Relaxed structures: Fm-3m Ir(110) on P-3m1 Ti2O(01-11)

6 cells of Ir(110) on 4 of Ti2O(01-11), with [1-10] along [1-213]; the film is strained by +4.4% and −1.2% in the plane and −0.4% along its normal. The learned potential PET-MAD placed the film on the substrate, for up to three pairs of terminations. DFT then relaxed up to 6 Å on each side of the interface, with the rest of the substrate held and the rest of the film rigid, and the same atoms of each slab alone.

The interface (Ir54O24Ti48), relaxed in r2SCAN+rVV10:
126
Lattice="-1.4741 5.4488 0 -10.3184 -5.4488 0 0 0 38.4" pbc="T T F"
O -10.315 -4.791 7.086
O -8.841 0.658 7.086
O -5.893 0.658 7.086
O -2.945 0.658 7.086
Ti -8.84 -3.376 7.176
Ti -7.366 2.073 7.176
Ti -4.418 2.073 7.176
Ti -1.47 2.073 7.176
Ti -10.321 -0.86 7.421
Ti -7.373 -0.86 7.421
Ti -4.425 -0.86 7.421
Ti -2.951 4.588 7.421
Ti -10.318 -4.605 9.319
Ti -8.844 0.844 9.319
Ti -5.895 0.844 9.319
Ti -2.947 0.844 9.319
O -10.32 -0.68 9.484
O -7.372 -0.68 9.484
O -4.424 -0.68 9.484
O -1.475 -0.68 9.484
Ti -8.848 -2.188 9.613
Ti -5.9 -2.188 9.613
Ti -4.426 3.261 9.613
Ti -1.478 3.261 9.613
Ti -10.318 -0.322 11.575
Ti -7.37 -0.322 11.575
Ti -4.422 -0.322 11.575
Ti -1.474 -0.322 11.575
O -8.844 -1.86 11.708
O -5.896 -1.86 11.708
O -4.422 3.589 11.708
O -1.474 3.589 11.708
Ti -10.318 -3.404 11.852
Ti -7.37 -3.404 11.852
Ti -5.896 2.044 11.852
Ti -2.948 2.044 11.852
Ti -8.844 -1.512 13.819
Ti -5.896 -1.512 13.819
Ti -2.948 -1.512 13.819
Ti -1.474 3.937 13.819
Ti -8.836 -4.588 14.049
O -10.32 -3.05 13.972
O -7.361 -3.046 13.975
O -5.893 2.406 13.998
O -2.945 2.401 14
Ti -7.36 0.881 14.09
Ti -4.413 0.878 14.103
Ti -1.469 0.873 14.088
O -8.835 -4.267 16.082
Ti -10.261 -2.753 16.134
Ti -7.392 -2.728 16.14
O -7.381 1.225 16.238
O -4.408 1.234 16.236
O -1.455 1.221 16.205
Ti -2.928 2.744 16.171
Ti -5.914 2.756 16.18
Ti -2.921 -0.369 16.327
Ti -8.86 -0.33 16.264
Ti -5.894 -0.324 16.296
Ti -1.454 5.092 16.275
O -10.255 -5.375 18.157
O -8.933 0.013 18.224
O -2.874 0.056 18.233
O -5.901 0.087 18.255
Ti -1.392 1.485 18.476
Ti -4.421 1.58 18.516
Ti -10.303 -1.471 18.614
Ti -7.373 -1.365 18.585
Ti -7.42 1.47 18.558
Ti -4.444 -1.263 18.756
Ti -2.923 4.109 18.884
Ti -8.81 -4.087 19.116
Ir -10.669 -3.55 20.637
Ir -6.854 -2.758 20.592
Ir -7.671 0.004 20.741
Ir -3.946 0.871 20.737
Ir -4.664 3.47 20.662
Ir -11.353 -0.907 20.752
Ir -5.432 -0.913 21.95
Ir -9.895 0.928 21.932
Ir -9.115 -1.842 21.991
Ir -1.772 -0.045 21.954
Ir -6.159 1.733 21.996
Ir -2.495 2.723 22.035
Ir -10.589 -3.679 23.343
Ir -6.904 -2.753 23.321
Ir -4.723 3.623 23.342
Ir -11.319 -0.924 23.382
Ir -7.654 -0.036 23.378
Ir -3.972 0.887 23.4
Ir -9.117 -1.849 24.686
Ir -5.442 -0.945 24.69
Ir -1.749 -0.031 24.688
Ir -9.857 0.891 24.703
Ir -6.182 1.797 24.693
Ir -2.488 2.703 24.692
Ir -10.599 -3.658 26.062
Ir -6.913 -2.75 26.062
Ir -11.336 -0.934 26.062
Ir -7.651 -0.026 26.062
Ir -3.965 0.882 26.062
Ir -4.702 3.607 26.062
Ir -9.125 -1.841 27.374
Ir -5.44 -0.933 27.374
Ir -1.755 -0.025 27.374
Ir -9.862 0.883 27.374
Ir -6.177 1.791 27.374
Ir -2.492 2.699 27.374
Ir -10.598 -3.659 28.746
Ir -6.912 -2.751 28.746
Ir -11.335 -0.935 28.746
Ir -7.649 -0.027 28.746
Ir -3.964 0.881 28.746
Ir -4.701 3.606 28.746
Ir -9.123 -1.842 30.142
Ir -5.438 -0.934 30.142
Ir -1.752 -0.026 30.142
Ir -9.86 0.882 30.142
Ir -6.175 1.79 30.142
Ir -2.49 2.698 30.142
Ir -10.598 -3.658 31.324
Ir -6.913 -2.75 31.324
Ir -11.335 -0.934 31.324
Ir -7.65 -0.025 31.324
Ir -3.965 0.883 31.324
Ir -4.702 3.607 31.324

The strained slab of Fm-3m Ir(110) alone (Ir54), relaxed in r2SCAN+rVV10:
54
Lattice="-1.4741 5.4488 0 -10.3184 -5.4488 0 0 0 24" pbc="T T F"
Ir -10.568 -3.671 6.738
Ir -6.883 -2.763 6.738
Ir -11.305 -0.947 6.738
Ir -7.62 -0.039 6.738
Ir -3.935 0.87 6.738
Ir -4.672 3.594 6.738
Ir -9.094 -1.855 7.921
Ir -5.409 -0.947 7.921
Ir -1.724 -0.039 7.921
Ir -9.831 0.87 7.921
Ir -6.146 1.778 7.921
Ir -2.461 2.686 7.921
Ir -10.568 -3.671 9.312
Ir -6.883 -2.763 9.312
Ir -11.305 -0.946 9.312
Ir -7.62 -0.038 9.312
Ir -3.935 0.87 9.312
Ir -4.672 3.594 9.312
Ir -9.094 -1.855 10.665
Ir -5.409 -0.947 10.665
Ir -1.724 -0.039 10.665
Ir -9.831 0.869 10.665
Ir -6.146 1.777 10.665
Ir -2.461 2.686 10.665
Ir -10.568 -3.671 12.006
Ir -6.883 -2.763 12.006
Ir -11.305 -0.947 12.006
Ir -7.62 -0.038 12.006
Ir -3.935 0.87 12.006
Ir -4.672 3.594 12.006
Ir -9.095 -1.854 13.319
Ir -5.409 -0.946 13.319
Ir -1.724 -0.038 13.319
Ir -9.832 0.87 13.319
Ir -6.147 1.778 13.319
Ir -2.461 2.687 13.319
Ir -10.567 -3.672 14.691
Ir -6.882 -2.764 14.691
Ir -11.304 -0.948 14.691
Ir -7.619 -0.04 14.691
Ir -3.934 0.869 14.691
Ir -4.671 3.593 14.691
Ir -9.092 -1.855 16.087
Ir -5.407 -0.947 16.087
Ir -1.722 -0.039 16.087
Ir -9.829 0.869 16.087
Ir -6.144 1.777 16.087
Ir -2.459 2.686 16.087
Ir -10.568 -3.671 17.269
Ir -6.883 -2.763 17.269
Ir -11.305 -0.946 17.269
Ir -7.62 -0.038 17.269
Ir -3.934 0.87 17.269
Ir -4.671 3.594 17.269
